Relaxed structures from a DFT study of Ti on Ga's site in GaN (P63mc)

They can include metastable forms and reference structures, such as a clean host or a free molecule. Learned potentials proposed many of the starting structures, and made any amorphous part.

A periodic cell (Ga149N150Ti, charge +1), relaxed in HSE06:
300
Lattice="15.9242 0 0 -7.9621 13.7908 0 0 0 15.534" pbc="T T T"
Ga 6.375 1.84 -0.001
Ga 9.548 1.84 -0.001
Ga 3.215 1.851 0.007
Ga 12.709 1.851 0.007
Ga -1.619 4.617 0.007
Ga 1.617 4.617 0.007
Ga 4.786 4.602 -0.001
Ga 11.137 4.602 -0.001
Ga -3.189 7.359 -0.001
Ga -0.001 7.36 0.001
Ga 3.188 7.359 -0.001
Ga -4.776 10.108 -0.001
Ga -1.592 10.114 -0.002
Ga 1.591 10.114 -0.002
Ga 4.775 10.108 -0.001
Ga 7.962 10.103 -0.001
Ga -6.366 12.839 0.007
Ga 6.364 12.839 0.007
Ga -3.181 12.869 0.001
Ga 3.18 12.869 0.001
N -0.001 1.839 1.9
N 3.186 1.84 1.951
N 6.369 1.839 1.95
N 9.554 1.839 1.95
N 12.737 1.84 1.951
N -1.594 4.597 1.951
N 1.593 4.597 1.951
N 4.776 4.597 1.951
N 7.962 4.597 1.95
N 11.147 4.597 1.951
N -3.186 7.355 1.95
N -0.001 7.354 1.952
N 3.185 7.355 1.95
N 6.369 7.355 1.95
N 9.554 7.355 1.95
N -4.778 10.113 1.95
N -1.593 10.113 1.951
N 1.592 10.113 1.951
N 4.777 10.113 1.95
N 7.962 10.113 1.951
N -6.37 12.87 1.951
N -3.186 12.872 1.952
N -0.001 12.871 1.951
N 3.185 12.872 1.952
N 6.369 12.87 1.951
Ga 1.615 0.906 2.595
Ga 4.785 0.916 2.592
Ga 7.962 0.918 2.589
Ga 11.138 0.916 2.592
Ga 14.308 0.906 2.595
Ga -0.001 3.704 2.595
Ga 3.191 3.681 2.595
Ga 6.371 3.678 2.589
Ga 9.552 3.678 2.589
Ga 12.732 3.681 2.595
Ga -1.595 6.444 2.592
Ga 1.594 6.444 2.592
Ga 4.778 6.437 2.589
Ga 7.961 6.436 2.588
Ga 11.145 6.437 2.589
Ga -3.185 9.194 2.589
Ga -0.001 9.196 2.589
Ga 3.183 9.194 2.589
Ga 6.369 9.192 2.589
Ga 9.554 9.192 2.589
Ga -4.771 11.946 2.592
Ga 4.77 11.946 2.592
Ga 7.962 11.944 2.595
Ga -1.591 11.951 2.589
Ga 1.59 11.951 2.589
N 1.589 0.921 4.535
N 4.776 0.919 4.541
N 7.962 0.919 4.54
N 11.147 0.919 4.542
N 14.334 0.921 4.535
N -0.001 3.674 4.535
N 3.184 3.677 4.542
N 6.369 3.677 4.54
N 9.554 3.677 4.54
N 12.739 3.677 4.542
N -1.593 6.434 4.541
N 1.591 6.434 4.542
N 4.776 6.435 4.54
N 7.961 6.436 4.54
N 11.147 6.435 4.54
N -3.186 9.194 4.54
N -0.001 9.193 4.54
N 3.184 9.194 4.54
N 6.369 9.194 4.54
N 9.554 9.194 4.54
N -4.779 11.953 4.542
N -1.593 11.952 4.54
N 1.592 11.952 4.54
N 4.777 11.953 4.541
N 7.962 11.952 4.542
Ga -0.001 1.839 5.181
Ga 3.187 1.84 5.18
Ga 6.37 1.839 5.178
Ga 9.553 1.839 5.178
Ga 12.736 1.84 5.18
Ga -1.595 4.599 5.18
Ga 1.594 4.598 5.18
Ga 4.779 4.598 5.179
Ga 7.961 4.597 5.177
Ga 11.144 4.598 5.179
Ga -3.187 7.356 5.178
Ga -0.001 7.357 5.179
Ga 3.185 7.356 5.178
Ga 6.37 7.355 5.177
Ga 9.553 7.355 5.177
Ga -4.778 10.112 5.178
Ga -1.593 10.113 5.177
Ga 1.592 10.113 5.177
Ga 4.777 10.112 5.178
Ga 7.962 10.11 5.179
Ga -6.37 12.868 5.18
Ga -3.184 12.87 5.179
Ga -0.001 12.871 5.177
Ga 3.183 12.87 5.179
Ga 6.369 12.868 5.18
N -0.001 1.839 7.131
N 3.183 1.838 7.131
N 6.369 1.839 7.13
N 9.554 1.839 7.13
N 12.74 1.838 7.131
N -1.592 4.596 7.131
N 1.591 4.596 7.131
N 4.776 4.596 7.13
N 7.961 4.597 7.129
N 11.147 4.596 7.13
N -3.185 7.355 7.13
N -0.001 7.355 7.131
N 3.184 7.355 7.13
N 6.369 7.355 7.129
N 9.554 7.355 7.129
N -4.778 10.113 7.13
N -1.593 10.113 7.13
N 1.592 10.113 7.13
N 4.777 10.113 7.13
N 7.961 10.114 7.13
N -6.371 12.873 7.131
N -3.186 12.871 7.131
N -0.001 12.871 7.13
N 3.184 12.871 7.131
N 6.369 12.873 7.131
Ga 1.593 0.919 7.767
Ga 4.778 0.919 7.765
Ga 7.961 0.919 7.765
Ga 11.145 0.919 7.765
Ga 14.33 0.919 7.767
Ga -0.001 3.679 7.767
Ga 3.185 3.678 7.765
Ga 6.37 3.678 7.765
Ga 9.553 3.678 7.765
Ga 12.738 3.678 7.765
Ga -1.593 6.437 7.765
Ga 1.592 6.437 7.765
Ga 4.777 6.436 7.765
Ga 7.961 6.436 7.765
Ga 11.146 6.436 7.765
Ga -3.185 9.194 7.765
Ga -0.001 9.195 7.765
Ga 3.184 9.194 7.765
Ga 6.369 9.193 7.765
Ga 9.554 9.193 7.765
Ga -4.777 11.951 7.765
Ga -1.592 11.951 7.765
Ga 1.591 11.951 7.765
Ga 4.775 11.951 7.765
Ga 7.961 11.951 7.765
N 1.592 0.919 9.724
N 4.777 0.919 9.72
N 7.962 0.919 9.718
N 11.146 0.919 9.72
N 14.331 0.919 9.725
N -0.001 3.677 9.724
N 3.184 3.677 9.721
N 6.369 3.677 9.719
N 9.554 3.677 9.719
N 12.739 3.677 9.721
N -1.593 6.435 9.72
N 1.592 6.435 9.72
N 4.777 6.436 9.719
N 7.961 6.436 9.718
N 11.146 6.436 9.719
N -3.185 9.194 9.718
N -0.001 9.194 9.718
N 3.184 9.194 9.718
N 6.369 9.194 9.719
N 9.554 9.194 9.719
N -4.778 11.952 9.72
N -1.593 11.952 9.718
N 1.592 11.952 9.718
N 4.777 11.952 9.72
N 7.961 11.952 9.721
Ga -0.001 1.839 10.347
Ga 3.188 1.84 10.35
Ga 6.371 1.839 10.352
Ga 9.552 1.839 10.352
Ga 12.735 1.84 10.35
Ga -1.596 4.6 10.35
Ga 1.595 4.6 10.35
Ga 4.779 4.598 10.352
Ga 7.961 4.598 10.352
Ga 11.144 4.598 10.352
Ga -3.187 7.356 10.352
Ga -0.001 7.357 10.352
Ga 3.186 7.356 10.352
Ga 6.37 7.355 10.352
Ga 9.553 7.355 10.352
Ga -4.778 10.111 10.352
Ga -1.593 10.113 10.353
Ga 1.592 10.113 10.353
Ga 4.776 10.111 10.352
Ga 7.962 10.11 10.352
Ga -6.369 12.867 10.35
Ga -3.184 12.87 10.352
Ga -0.001 12.871 10.352
Ga 3.183 12.87 10.352
Ga 6.368 12.867 10.35
N -0.001 1.838 12.318
N 3.185 1.839 12.312
N 6.369 1.839 12.307
N 9.554 1.839 12.307
N 12.738 1.839 12.312
N -1.594 4.597 12.312
N 1.593 4.597 12.312
N 4.777 4.597 12.307
N 7.962 4.597 12.307
N 11.146 4.597 12.307
N -3.186 7.355 12.307
N -0.001 7.355 12.308
N 3.184 7.355 12.307
N 6.369 7.355 12.307
N 9.554 7.355 12.307
N -4.778 10.113 12.307
N -1.593 10.113 12.307
N 1.592 10.113 12.307
N 4.777 10.113 12.307
N 7.962 10.113 12.307
N -6.37 12.87 12.312
N -3.185 12.871 12.307
N -0.001 12.871 12.307
N 3.184 12.871 12.307
N 6.369 12.87 12.312
Ga 1.601 0.914 12.913
Ga 4.783 0.917 12.939
Ga 7.961 0.918 12.94
Ga 11.14 0.917 12.939
Ga 14.322 0.914 12.913
Ga -0.001 3.688 12.913
Ga 3.19 3.68 12.94
Ga 6.371 3.678 12.941
Ga 9.552 3.678 12.941
Ga 12.733 3.681 12.94
Ga -1.594 6.442 12.939
Ga 1.593 6.442 12.939
Ga 4.778 6.437 12.941
Ga 7.961 6.436 12.941
Ga 11.145 6.437 12.941
Ga -3.185 9.194 12.94
Ga -0.001 9.196 12.941
Ga 3.183 9.194 12.94
Ga 6.368 9.192 12.941
Ga 9.555 9.192 12.941
Ga -4.773 11.948 12.939
Ga 4.771 11.948 12.939
Ga 7.962 11.945 12.94
Ga -1.591 11.951 12.941
Ga 1.59 11.951 12.941
N 1.577 0.928 14.907
N 4.776 0.918 14.895
N 7.962 0.918 14.895
N 11.147 0.918 14.895
N 14.347 0.928 14.907
N -0.001 3.659 14.907
N 3.185 3.678 14.896
N 6.369 3.676 14.895
N 9.554 3.676 14.895
N 12.738 3.678 14.896
N -1.591 6.436 14.895
N 1.59 6.436 14.895
N 4.776 6.436 14.895
N 7.962 6.436 14.895
N 11.147 6.436 14.895
N -3.184 9.194 14.895
N -0.001 9.193 14.895
N 3.183 9.194 14.895
N 6.368 9.194 14.895
N 9.555 9.194 14.895
N -4.777 11.953 14.895
N -1.593 11.952 14.895
N 1.592 11.952 14.895
N 4.776 11.953 14.895
N 7.962 11.951 14.896
Ti 0 1.838 15.512
Ga 7.962 4.598 15.532
Ga 6.37 7.354 15.532
Ga 9.553 7.354 15.532
Ga -0.001 12.87 15.532

A periodic cell (Ga149N150Ti, net moment 1 μB), relaxed in HSE06:
300
Lattice="15.9242 0 0 -7.9621 13.7908 0 0 0 15.534" pbc="T T T"
Ga 3.218 1.836 0.004
Ga 6.379 1.84 0.001
Ga 9.546 1.841 0
Ga 12.712 1.839 0.001
Ga -1.608 4.62 0.001
Ga 4.776 4.599 -0.001
Ga 7.959 4.599 -0.001
Ga 11.141 4.6 -0.001
Ga -3.191 7.36 0
Ga 3.186 7.359 -0.001
Ga 6.368 7.355 -0.001
Ga 9.551 7.356 -0.001
Ga -4.774 10.104 0.001
Ga -1.592 10.112 -0.001
Ga 4.774 10.11 -0.001
Ga 7.959 10.113 -0.001
Ga -6.351 12.842 0.004
Ga -3.179 12.868 0
Ga 0.001 12.871 -0.001
N 1.594 4.598 1.949
N 6.369 12.869 1.949
N 0.012 1.832 1.976
N 3.194 1.837 1.957
N 6.373 1.839 1.954
N 9.555 1.839 1.953
N 12.74 1.838 1.954
N -1.592 4.596 1.955
N 4.777 4.597 1.952
N 7.961 4.597 1.952
N 11.146 4.597 1.953
N -3.186 7.354 1.953
N -0.001 7.354 1.951
N 3.185 7.355 1.952
N 6.369 7.355 1.952
N 9.553 7.355 1.952
N -4.776 10.109 1.954
N -1.592 10.112 1.952
N 1.592 10.113 1.952
N 4.777 10.112 1.952
N 7.962 10.112 1.952
N -6.364 12.863 1.957
N -3.183 12.87 1.954
N 0.001 12.871 1.952
N 3.185 12.872 1.951
Ga 1.602 0.913 2.598
Ga 4.784 0.917 2.592
Ga 7.964 0.919 2.59
Ga 11.147 0.919 2.589
Ga 14.339 0.917 2.588
Ga 0.005 3.672 2.588
Ga 3.185 3.677 2.588
Ga 6.37 3.678 2.589
Ga 9.554 3.678 2.588
Ga 12.739 3.677 2.589
Ga -1.593 6.435 2.59
Ga 1.592 6.436 2.588
Ga 4.777 6.436 2.588
Ga 7.961 6.436 2.588
Ga 11.146 6.435 2.588
Ga -3.184 9.192 2.59
Ga 0 9.193 2.587
Ga 3.184 9.194 2.588
Ga 6.369 9.194 2.588
Ga 9.554 9.193 2.589
Ga -4.773 11.947 2.592
Ga -1.59 11.95 2.588
Ga 1.593 11.952 2.587
Ga 4.777 11.952 2.588
Ga 7.962 11.951 2.588
N 1.597 0.916 4.549
N 4.78 0.918 4.545
N 7.963 0.919 4.542
N 11.146 0.919 4.542
N 14.329 0.918 4.545
N 0 3.68 4.545
N 3.184 3.677 4.542
N 6.369 3.677 4.542
N 9.553 3.678 4.541
N 12.739 3.677 4.543
N -1.593 6.436 4.542
N 1.592 6.435 4.541
N 4.777 6.435 4.541
N 7.961 6.436 4.541
N 11.146 6.436 4.541
N -3.184 9.193 4.542
N 0 9.193 4.54
N 3.184 9.194 4.541
N 6.369 9.193 4.541
N 9.554 9.194 4.542
N -4.775 11.95 4.545
N -1.592 11.951 4.542
N 1.592 11.951 4.54
N 4.777 11.951 4.541
N 7.962 11.952 4.542
Ga 0 1.838 5.173
Ga 3.187 1.838 5.18
Ga 6.371 1.839 5.178
Ga 9.554 1.839 5.177
Ga 12.739 1.838 5.178
Ga -1.592 4.597 5.178
Ga 1.592 4.597 5.179
Ga 4.777 4.597 5.176
Ga 7.961 4.597 5.177
Ga 11.146 4.597 5.176
Ga -3.186 7.354 5.177
Ga 0 7.355 5.176
Ga 3.185 7.355 5.176
Ga 6.369 7.355 5.177
Ga 9.554 7.355 5.177
Ga -4.777 10.111 5.178
Ga -1.592 10.112 5.177
Ga 1.592 10.113 5.176
Ga 4.777 10.113 5.176
Ga 7.961 10.113 5.176
Ga -6.369 12.869 5.18
Ga -3.183 12.87 5.179
Ga 0.001 12.871 5.177
Ga 3.185 12.871 5.176
Ga 6.369 12.871 5.179
N 0 1.838 7.13
N 3.185 1.838 7.133
N 6.37 1.839 7.131
N 9.554 1.839 7.13
N 12.739 1.838 7.132
N -1.593 4.597 7.132
N 1.592 4.597 7.133
N 4.777 4.597 7.13
N 7.961 4.597 7.13
N 11.145 4.597 7.129
N -3.186 7.355 7.13
N 0 7.355 7.129
N 3.184 7.355 7.129
N 6.369 7.355 7.13
N 9.553 7.355 7.13
N -4.778 10.112 7.131
N -1.593 10.113 7.13
N 1.592 10.113 7.129
N 4.777 10.113 7.129
N 7.961 10.113 7.13
N -6.37 12.871 7.133
N -3.184 12.871 7.132
N 0 12.871 7.13
N 3.184 12.871 7.129
N 6.369 12.871 7.132
Ga 1.591 0.92 7.768
Ga 4.778 0.919 7.766
Ga 7.962 0.919 7.765
Ga 11.146 0.919 7.764
Ga 14.333 0.92 7.767
Ga -0.001 3.675 7.767
Ga 3.185 3.678 7.765
Ga 6.369 3.678 7.766
Ga 9.553 3.678 7.765
Ga 12.737 3.678 7.763
Ga -1.593 6.436 7.764
Ga 1.592 6.436 7.764
Ga 4.777 6.436 7.765
Ga 7.961 6.436 7.765
Ga 11.146 6.436 7.765
Ga -3.185 9.193 7.765
Ga 0 9.194 7.765
Ga 3.184 9.194 7.764
Ga 6.369 9.194 7.765
Ga 9.554 9.193 7.766
Ga -4.777 11.951 7.766
Ga -1.592 11.951 7.766
Ga 1.592 11.952 7.765
Ga 4.776 11.951 7.764
Ga 7.962 11.951 7.765
N 1.591 0.92 9.725
N 4.778 0.918 9.719
N 7.961 0.919 9.718
N 11.144 0.919 9.716
N 14.332 0.921 9.724
N -0.001 3.676 9.724
N 3.186 3.677 9.718
N 6.369 3.678 9.719
N 9.553 3.678 9.718
N 12.736 3.679 9.715
N -1.594 6.438 9.716
N 1.591 6.437 9.717
N 4.776 6.436 9.718
N 7.961 6.436 9.719
N 11.145 6.436 9.718
N -3.185 9.194 9.718
N -0.001 9.194 9.718
N 3.184 9.194 9.718
N 6.369 9.194 9.718
N 9.553 9.194 9.719
N -4.777 11.951 9.719
N -1.593 11.952 9.719
N 1.591 11.952 9.718
N 4.775 11.951 9.717
N 7.962 11.951 9.718
Ga 12.734 1.841 10.348
Ga -1.598 4.6 10.348
Ga 1.594 4.599 10.349
Ga 6.368 12.868 10.349
Ga 0 1.838 10.366
Ga 3.187 1.839 10.353
Ga 6.37 1.839 10.354
Ga 9.553 1.839 10.353
Ga 4.777 4.597 10.355
Ga 7.961 4.597 10.354
Ga 11.144 4.598 10.354
Ga -3.187 7.356 10.353
Ga -0.001 7.355 10.353
Ga 3.184 7.356 10.353
Ga 6.368 7.355 10.354
Ga 9.553 7.355 10.354
Ga -4.778 10.112 10.354
Ga -1.593 10.113 10.354
Ga 1.592 10.113 10.354
Ga 4.776 10.113 10.353
Ga 7.961 10.112 10.355
Ga -6.37 12.869 10.353
Ga -3.185 12.871 10.355
Ga -0.001 12.871 10.354
Ga 3.183 12.872 10.353
N 0 1.838 12.335
N 3.19 1.84 12.306
N 6.37 1.84 12.307
N 9.55 1.841 12.305
N 12.728 1.844 12.298
N -1.603 4.604 12.298
N 1.598 4.602 12.3
N 4.776 4.597 12.308
N 7.96 4.598 12.308
N 11.143 4.599 12.307
N -3.189 7.357 12.305
N -0.002 7.355 12.307
N 3.185 7.356 12.306
N 6.368 7.355 12.307
N 9.552 7.356 12.308
N -4.778 10.111 12.307
N -1.593 10.113 12.307
N 1.591 10.113 12.307
N 4.776 10.112 12.306
N 7.961 10.113 12.308
N -6.368 12.865 12.306
N -3.185 12.871 12.309
N -0.001 12.872 12.307
N 3.183 12.872 12.307
N 6.367 12.863 12.3
Ga 1.61 0.909 12.939
Ga 4.782 0.918 12.944
Ga 7.961 0.919 12.943
Ga 11.14 0.921 12.942
Ga 14.307 0.909 12.928
Ga -0.004 3.703 12.928
Ga 3.184 3.678 12.943
Ga 6.369 3.678 12.944
Ga 9.551 3.679 12.943
Ga 12.735 3.68 12.943
Ga -1.597 6.44 12.942
Ga 1.593 6.439 12.942
Ga 4.776 6.436 12.943
Ga 7.96 6.436 12.943
Ga 11.144 6.437 12.943
Ga -3.186 9.194 12.943
Ga -0.001 9.194 12.943
Ga 3.184 9.194 12.943
Ga 6.368 9.194 12.943
Ga 9.553 9.194 12.944
Ga -4.775 11.947 12.944
Ga 4.774 11.949 12.941
Ga -1.592 11.951 12.944
Ga 1.591 11.952 12.943
Ga 7.961 11.952 12.943
N 1.663 0.877 14.897
N 4.798 0.915 14.897
N 7.962 0.918 14.896
N 11.127 0.919 14.895
N 14.266 0.903 14.87
N -0.02 3.742 14.87
N 3.181 3.677 14.898
N 6.368 3.678 14.898
N 9.549 3.679 14.897
N 12.731 3.682 14.897
N 1.595 6.446 14.894
N 4.776 6.436 14.897
N 7.959 6.437 14.896
N 11.142 6.438 14.897
N -1.603 6.453 14.895
N -3.184 9.194 14.896
N 0 9.195 14.896
N 3.183 9.194 14.896
N 6.368 9.194 14.897
N 9.553 9.194 14.898
N -4.764 11.935 14.897
N -1.589 11.95 14.897
N 4.769 11.944 14.894
N 1.591 11.951 14.896
N 7.96 11.955 14.898
Ti 0.018 1.829 15.47
Ga 1.59 4.612 15.53
Ga -0.003 7.357 15.531
Ga 1.592 10.113 15.532
Ga 3.181 12.872 15.531
Ga 6.355 12.866 15.529

A periodic cell (Ga149N150Ti, charge +1), relaxed in DD-r2SCAN (18.4% exact exchange):
300
Lattice="15.8551 0 0 -7.9275 13.7309 0 0 0 15.4707" pbc="T T T"
Ga 3.202 1.843 0.007
Ga 6.347 1.832 0
Ga 9.507 1.832 0
Ga 12.652 1.843 0.007
Ga -1.612 4.599 0.007
Ga 1.611 4.599 0.007
Ga 4.765 4.582 0
Ga 7.927 4.578 -0.001
Ga 11.089 4.582 0
Ga -3.175 7.328 -0.001
Ga -0.001 7.329 0.002
Ga 3.174 7.328 0
Ga 6.342 7.323 -0.001
Ga 9.511 7.323 -0.001
Ga -4.755 10.064 -0.001
Ga -1.585 10.07 -0.001
Ga 1.584 10.07 -0.001
Ga 4.754 10.064 0
Ga 7.927 10.059 0
Ga -6.337 12.782 0.007
Ga -3.167 12.813 0.002
Ga -0.001 12.814 -0.001
Ga 3.165 12.813 0.002
Ga 6.336 12.782 0.007
N -0.001 1.831 1.897
N 3.172 1.832 1.944
N 6.341 1.831 1.943
N 9.512 1.831 1.943
N 12.682 1.832 1.944
N -1.588 4.578 1.944
N 1.586 4.578 1.944
N 4.756 4.577 1.943
N 7.927 4.577 1.943
N 11.098 4.577 1.943
N -3.172 7.323 1.943
N -0.001 7.323 1.944
N 3.171 7.323 1.943
N 6.341 7.323 1.943
N 9.512 7.323 1.943
N -4.758 10.069 1.943
N -1.586 10.069 1.943
N 1.585 10.069 1.943
N 4.756 10.069 1.943
N 7.927 10.07 1.943
N -6.343 12.814 1.944
N -3.172 12.816 1.944
N -0.001 12.816 1.943
N 3.171 12.816 1.944
N 6.341 12.814 1.944
Ga 1.608 0.902 2.586
Ga 4.764 0.913 2.583
Ga 7.927 0.915 2.579
Ga 11.09 0.913 2.583
Ga 14.246 0.902 2.586
Ga -0.001 3.688 2.586
Ga 3.177 3.665 2.585
Ga 6.343 3.662 2.579
Ga 9.51 3.662 2.579
Ga 12.677 3.665 2.585
Ga -1.588 6.416 2.583
Ga 1.587 6.416 2.583
Ga 4.757 6.409 2.579
Ga 7.927 6.408 2.578
Ga 11.096 6.409 2.579
Ga -3.171 9.154 2.579
Ga -0.001 9.156 2.579
Ga 3.17 9.154 2.579
Ga 6.341 9.152 2.579
Ga 9.513 9.152 2.579
Ga -4.751 11.894 2.583
Ga -1.584 11.899 2.579
Ga 1.583 11.899 2.579
Ga 4.749 11.894 2.583
Ga 7.927 11.893 2.585
N 1.582 0.917 4.517
N 4.755 0.916 4.524
N 7.927 0.916 4.522
N 11.099 0.916 4.524
N 14.272 0.917 4.517
N -0.001 3.658 4.517
N 3.17 3.661 4.524
N 6.341 3.661 4.522
N 9.513 3.661 4.522
N 12.684 3.661 4.524
N -1.586 6.407 4.524
N 1.584 6.407 4.524
N 4.756 6.408 4.522
N 7.927 6.408 4.522
N 11.098 6.408 4.522
N -3.172 9.154 4.522
N -0.001 9.154 4.522
N 3.17 9.154 4.522
N 6.341 9.154 4.522
N 9.512 9.154 4.522
N -4.758 11.901 4.524
N -1.586 11.9 4.522
N 1.585 11.9 4.522
N 4.757 11.901 4.524
N 7.927 11.901 4.524
Ga -0.001 1.831 5.162
Ga 3.173 1.832 5.16
Ga 6.343 1.832 5.158
Ga 9.511 1.832 5.158
Ga 12.681 1.832 5.16
Ga -1.589 4.579 5.16
Ga 1.587 4.579 5.16
Ga 4.758 4.578 5.158
Ga 7.927 4.578 5.157
Ga 11.095 4.578 5.158
Ga -3.173 7.324 5.158
Ga -0.001 7.325 5.159
Ga 3.172 7.324 5.158
Ga 6.342 7.323 5.157
Ga 9.512 7.323 5.157
Ga -4.757 10.068 5.158
Ga -1.586 10.069 5.157
Ga 1.585 10.069 5.157
Ga 4.756 10.068 5.158
Ga 7.927 10.067 5.158
Ga -6.342 12.813 5.16
Ga -3.17 12.815 5.159
Ga -0.001 12.815 5.157
Ga 3.169 12.815 5.159
Ga 6.341 12.813 5.16
N -0.001 1.831 7.103
N 3.169 1.83 7.102
N 6.341 1.831 7.101
N 9.513 1.831 7.101
N 12.685 1.83 7.102
N -1.585 4.576 7.102
N 1.584 4.576 7.102
N 4.755 4.577 7.102
N 7.927 4.577 7.101
N 11.098 4.577 7.102
N -3.172 7.323 7.101
N -0.001 7.323 7.102
N 3.17 7.323 7.101
N 6.341 7.323 7.101
N 9.512 7.323 7.101
N -4.757 10.07 7.101
N -1.586 10.069 7.101
N 1.585 10.069 7.101
N 4.756 10.07 7.101
N 7.927 10.07 7.102
N -6.343 12.817 7.102
N -3.172 12.816 7.102
N -0.001 12.816 7.101
N 3.171 12.816 7.102
N 6.342 12.817 7.102
Ga 1.586 0.915 7.737
Ga 4.757 0.915 7.734
Ga 7.927 0.915 7.734
Ga 11.096 0.915 7.735
Ga 14.268 0.915 7.737
Ga -0.001 3.663 7.737
Ga 3.172 3.662 7.735
Ga 6.342 3.662 7.734
Ga 9.512 3.662 7.734
Ga 12.682 3.662 7.735
Ga -1.586 6.41 7.735
Ga 1.585 6.41 7.735
Ga 4.756 6.408 7.734
Ga 7.927 6.408 7.734
Ga 11.097 6.408 7.734
Ga -3.171 9.154 7.734
Ga -0.001 9.155 7.734
Ga 3.17 9.154 7.734
Ga 6.341 9.153 7.734
Ga 9.513 9.153 7.734
Ga -4.756 11.899 7.735
Ga -1.585 11.9 7.734
Ga 1.584 11.9 7.734
Ga 4.754 11.899 7.735
Ga 7.927 11.899 7.735
N 1.585 0.915 9.686
N 4.756 0.916 9.68
N 7.927 0.915 9.679
N 11.098 0.916 9.68
N 14.269 0.915 9.686
N -0.001 3.662 9.686
N 3.17 3.662 9.682
N 6.341 3.662 9.679
N 9.512 3.662 9.679
N 12.683 3.662 9.682
N -1.586 6.408 9.68
N 1.585 6.408 9.68
N 4.756 6.408 9.679
N 7.927 6.408 9.679
N 11.098 6.408 9.679
N -3.171 9.154 9.679
N -0.001 9.154 9.679
N 3.17 9.154 9.679
N 6.341 9.154 9.679
N 9.512 9.154 9.679
N -4.757 11.9 9.68
N -1.586 11.9 9.679
N 1.585 11.9 9.679
N 4.756 11.9 9.68
N 7.927 11.9 9.682
Ga -0.001 1.831 10.307
Ga 3.175 1.832 10.309
Ga 6.343 1.831 10.311
Ga 9.511 1.831 10.311
Ga 12.679 1.832 10.309
Ga -1.589 4.58 10.309
Ga 1.588 4.58 10.309
Ga 4.759 4.579 10.311
Ga 7.927 4.578 10.311
Ga 11.095 4.579 10.311
Ga -3.173 7.324 10.311
Ga -0.001 7.325 10.311
Ga 3.172 7.324 10.311
Ga 6.342 7.323 10.311
Ga 9.512 7.323 10.311
Ga -4.757 10.068 10.311
Ga -1.586 10.07 10.311
Ga 1.585 10.07 10.311
Ga 4.755 10.068 10.311
Ga 7.927 10.066 10.311
Ga -6.342 12.811 10.309
Ga -3.17 12.815 10.311
Ga -0.001 12.815 10.311
Ga 3.169 12.815 10.311
Ga 6.34 12.811 10.309
N -0.001 1.831 12.271
N 3.172 1.832 12.262
N 6.342 1.831 12.257
N 9.512 1.831 12.257
N 12.682 1.832 12.262
N -1.588 4.578 12.262
N 1.586 4.578 12.262
N 4.756 4.577 12.258
N 7.927 4.577 12.257
N 11.097 4.577 12.258
N -3.172 7.323 12.257
N -0.001 7.323 12.258
N 3.171 7.323 12.257
N 6.342 7.323 12.257
N 9.512 7.323 12.257
N -4.757 10.069 12.257
N -1.586 10.069 12.257
N 1.585 10.069 12.257
N 4.756 10.069 12.257
N 7.927 10.069 12.258
N -6.343 12.814 12.262
N -3.172 12.815 12.258
N -0.001 12.816 12.257
N 3.17 12.815 12.258
N 6.341 12.814 12.262
Ga 1.596 0.909 12.861
Ga 4.762 0.913 12.887
Ga 7.927 0.914 12.888
Ga 11.091 0.913 12.887
Ga 14.258 0.909 12.861
Ga -0.001 3.674 12.861
Ga 3.176 3.665 12.888
Ga 6.343 3.662 12.889
Ga 9.51 3.662 12.889
Ga 12.678 3.665 12.888
Ga -1.587 6.415 12.887
Ga 1.586 6.415 12.887
Ga 4.757 6.409 12.889
Ga 7.927 6.408 12.89
Ga 11.096 6.409 12.889
Ga -3.171 9.155 12.888
Ga -0.001 9.156 12.889
Ga 3.169 9.155 12.888
Ga 6.341 9.152 12.889
Ga 9.513 9.152 12.889
Ga -4.752 11.896 12.887
Ga -1.584 11.899 12.889
Ga 1.583 11.899 12.889
Ga 4.75 11.896 12.887
Ga 7.927 11.894 12.888
N 1.575 0.921 14.845
N 4.756 0.914 14.835
N 7.927 0.914 14.834
N 11.097 0.914 14.835
N 14.279 0.921 14.845
N -0.001 3.65 14.845
N 3.171 3.662 14.836
N 6.342 3.661 14.835
N 9.512 3.661 14.835
N 12.683 3.662 14.836
N -1.585 6.409 14.835
N 1.584 6.409 14.835
N 4.755 6.409 14.835
N 7.927 6.408 14.835
N 11.099 6.408 14.835
N -3.17 9.155 14.834
N -0.001 9.154 14.835
N 3.169 9.155 14.834
N 6.34 9.154 14.835
N 9.513 9.154 14.835
N -4.755 11.901 14.835
N -1.586 11.9 14.835
N 1.585 11.9 14.835
N 4.754 11.901 14.835
N 7.927 11.899 14.836
Ti -0.001 1.831 15.447
